Relaxed structures from a DFT study of BuSH adsorbed on a free monolayer of MoS2

They can include metastable forms and reference structures, such as a clean host or a free molecule. Learned potentials proposed many of the starting structures, and made any amorphous part.

A slab (C4H10Mo16S33), relaxed in r2SCAN+rVV10 with the first atom held:
63
Lattice="12.6927 0 0 -6.3464 10.9922 0 0 0 24" pbc="T T F"
S 1.587 0.916 5
S 4.761 0.913 5.008
S 7.931 0.912 5.008
S 11.104 0.915 5.003
S 0.001 3.664 5.008
S 3.173 3.663 5.006
S 6.347 3.661 5.008
S 9.52 3.663 5.008
S -1.584 6.408 5.01
S 1.587 6.408 5.011
S 4.758 6.409 5.006
S 7.935 6.408 5.006
S -3.168 9.155 5.003
S 0.001 9.156 5.01
S 3.171 9.156 5.008
S 6.345 9.155 4.999
Mo -0.001 1.83 6.558
Mo 3.174 1.832 6.559
Mo 6.346 1.829 6.564
Mo 9.518 1.83 6.561
Mo -1.585 4.576 6.565
Mo 1.588 4.575 6.566
Mo 4.76 4.577 6.561
Mo 7.933 4.577 6.564
Mo -3.172 7.325 6.562
Mo 0.001 7.325 6.566
Mo 3.174 7.325 6.565
Mo 6.347 7.325 6.559
Mo -4.758 10.072 6.55
Mo -1.587 10.073 6.563
Mo 1.587 10.073 6.565
Mo 4.76 10.073 6.557
S 1.586 0.908 8.104
S 4.757 0.914 8.119
S 7.934 0.914 8.119
S 11.105 0.913 8.111
S 0.001 3.657 8.122
S 3.176 3.661 8.119
S 6.346 3.662 8.119
S 9.52 3.66 8.119
S -1.587 6.409 8.12
S 1.588 6.408 8.122
S 4.763 6.41 8.119
S 7.932 6.411 8.118
S -3.177 9.159 8.116
S 0 9.158 8.12
S 3.177 9.158 8.12
S 6.35 9.16 8.106
H 0.02 1.491 10.492
H 2.764 1.512 10.639
H 5.215 10.226 10.633
H -4.981 10.389 10.784
H 6.575 8.109 10.901
C 0.528 1.263 11.433
S 2.066 2.233 11.534
H 4.978 7.964 11.638
C 5.743 9.999 11.566
C -5.626 10.757 11.592
C 5.931 8.494 11.697
H -0.094 1.662 12.238
H 5.099 10.364 12.374
H -5.093 10.553 12.526
H 6.399 8.238 12.65

A slab (C4H10Mo16S33), relaxed in r2SCAN+rVV10 with the first atom held:
63
Lattice="12.6927 0 0 -6.3464 10.9922 0 0 0 24" pbc="T T F"
S 1.587 0.916 5
S 4.756 0.916 5.002
S 7.927 0.913 4.995
S 11.106 0.914 4.99
S 0.001 3.667 4.995
S 3.172 3.665 5.001
S 6.342 3.665 4.998
S 9.517 3.668 4.99
S -1.588 6.416 4.999
S 1.585 6.415 5.001
S 4.757 6.413 5.001
S 7.932 6.415 4.998
S -3.175 9.161 5.002
S -0.003 9.161 5.002
S 3.171 9.16 5
S 6.345 9.161 4.999
Mo -0.003 1.833 6.548
Mo 9.517 1.832 6.541
Mo -1.588 4.581 6.549
Mo 3.171 1.833 6.557
Mo 6.344 1.833 6.554
Mo 1.586 4.582 6.554
Mo 4.758 4.581 6.556
Mo 7.931 4.581 6.55
Mo -3.175 7.328 6.556
Mo -0.002 7.329 6.557
Mo 3.172 7.33 6.557
Mo 6.345 7.329 6.554
Mo -4.763 10.076 6.556
Mo -1.589 10.077 6.558
Mo 1.586 10.077 6.555
Mo 4.759 10.077 6.554
S 1.58 0.918 8.112
S 4.759 0.918 8.112
S 7.935 0.92 8.107
S 11.1 0.92 8.097
S -0.003 3.664 8.105
S 3.171 3.666 8.112
S 6.347 3.665 8.11
S 9.519 3.66 8.097
S -1.59 6.409 8.111
S 1.586 6.413 8.112
S 4.759 6.414 8.112
S 7.931 6.41 8.111
S -3.177 9.16 8.113
S 0 9.161 8.113
S 3.174 9.164 8.114
S 6.342 9.16 8.111
H -0.372 1.877 10.548
H 9.822 1.827 10.657
H -1.715 4.038 10.683
H 8.452 3.987 10.847
H 6.615 10.428 11.238
C 11.801 1.525 11.443
S 5.305 10.699 11.364
C 10.414 2.141 11.525
C 10.468 3.665 11.579
C 9.085 4.292 11.685
H 9.139 5.382 11.68
H -0.299 1.796 12.318
H 9.893 1.758 12.409
H -1.61 3.977 12.431
H 8.583 3.984 12.605

A slab (C4H10Mo16S33), relaxed in r2SCAN+rVV10 with the first atom held:
63
Lattice="12.6927 0 0 -6.3464 10.9922 0 0 0 24" pbc="T T F"
S 1.587 0.916 5
S 4.764 0.92 4.994
S 7.939 0.919 5.001
S 11.109 0.918 5.004
S 0.003 3.668 5.002
S 3.177 3.671 4.999
S 6.351 3.67 5.001
S 9.524 3.668 5.004
S -1.583 6.415 5.004
S 1.592 6.417 5.004
S 4.765 6.417 5.006
S 7.936 6.417 5.005
S -3.171 9.161 4.999
S 0.007 9.162 5
S 3.179 9.163 5.006
S 6.35 9.162 5.006
Mo 3.177 1.837 6.549
Mo -1.583 10.079 6.549
Mo 0.002 1.836 6.556
Mo 6.351 1.836 6.552
Mo 9.523 1.835 6.559
Mo -1.583 4.584 6.559
Mo 1.59 4.584 6.556
Mo 4.764 4.583 6.558
Mo 7.938 4.584 6.559
Mo -3.169 7.332 6.559
Mo 0.004 7.332 6.559
Mo 3.178 7.331 6.561
Mo 6.351 7.331 6.563
Mo -4.754 10.078 6.559
Mo 1.591 10.08 6.558
Mo 4.765 10.08 6.561
S 1.592 0.922 8.107
S 4.762 0.919 8.099
S 7.934 0.92 8.113
S 11.111 0.92 8.115
S 0.004 3.667 8.113
S 3.176 3.665 8.109
S 6.352 3.664 8.112
S 9.523 3.668 8.115
S -1.582 6.416 8.115
S 1.59 6.415 8.114
S 4.764 6.413 8.118
S 7.939 6.415 8.117
S -3.164 9.165 8.112
S 0.001 9.166 8.112
S 3.177 9.164 8.116
S 6.353 9.165 8.119
H -1.983 10.518 10.631
H -4.697 10.77 10.603
H 5.776 1.676 10.719
H 3.268 1.776 10.697
H 4.645 3.935 10.766
C -2.501 10.874 11.526
C 3.816 1.4 11.571
C 5.213 2.014 11.597
C 5.177 3.536 11.633
H 6.182 3.961 11.63
S -4.143 10.092 11.623
H 3.249 1.726 12.449
H -1.961 10.473 12.389
H 5.757 1.635 12.469
H 4.662 3.894 12.527

A slab (C4H10Mo16S33), relaxed in r2SCAN+rVV10 with the first atom held:
63
Lattice="12.6927 0 0 -6.3464 10.9922 0 0 0 24" pbc="T T F"
S 1.587 0.916 5
S 4.765 0.915 5.004
S 7.936 0.914 5.01
S 11.107 0.916 5.007
S 0.001 3.663 5.006
S 3.175 3.664 5.006
S 6.349 3.662 5.009
S 9.521 3.661 5.01
S -1.584 6.409 5.007
S 1.588 6.41 5.008
S 4.76 6.409 5.007
S 7.935 6.408 5.007
S -3.169 9.156 5.001
S 0.004 9.157 5.007
S 3.173 9.158 5.008
S 6.345 9.156 5.002
Mo 0.001 1.832 6.561
Mo 3.176 1.829 6.557
Mo 6.348 1.83 6.564
Mo 9.522 1.83 6.566
Mo -1.584 4.578 6.563
Mo 1.587 4.577 6.563
Mo 4.762 4.577 6.564
Mo 7.935 4.578 6.565
Mo -3.171 7.326 6.561
Mo 0.001 7.326 6.564
Mo 3.175 7.326 6.563
Mo 6.348 7.325 6.56
Mo -4.758 10.072 6.552
Mo -1.585 10.075 6.558
Mo 1.588 10.074 6.564
Mo 4.761 10.075 6.56
S 1.59 0.91 8.105
S 4.759 0.912 8.116
S 7.935 0.914 8.12
S 11.111 0.914 8.121
S 0.001 3.662 8.119
S 3.173 3.659 8.117
S 6.348 3.662 8.12
S 9.522 3.662 8.121
S -1.586 6.411 8.12
S 1.588 6.409 8.119
S 4.762 6.41 8.118
S 7.936 6.412 8.119
S -3.173 9.161 8.109
S -0.001 9.159 8.118
S 3.176 9.159 8.118
S 6.348 9.158 8.11
H -5.989 10.892 10.53
H 1.842 2.196 10.674
H -4.73 8.696 10.656
H -3.498 10.864 10.856
H -2.227 8.653 10.978
C 0.819 0.198 11.476
S 0.861 2.014 11.575
C -4.273 8.999 11.605
H -3.001 7.237 11.693
C -4.175 10.521 11.65
C -2.918 8.324 11.759
H -6.212 10.892 12.274
H -4.952 8.656 12.393
H -3.728 10.843 12.596
H -2.466 8.568 12.723
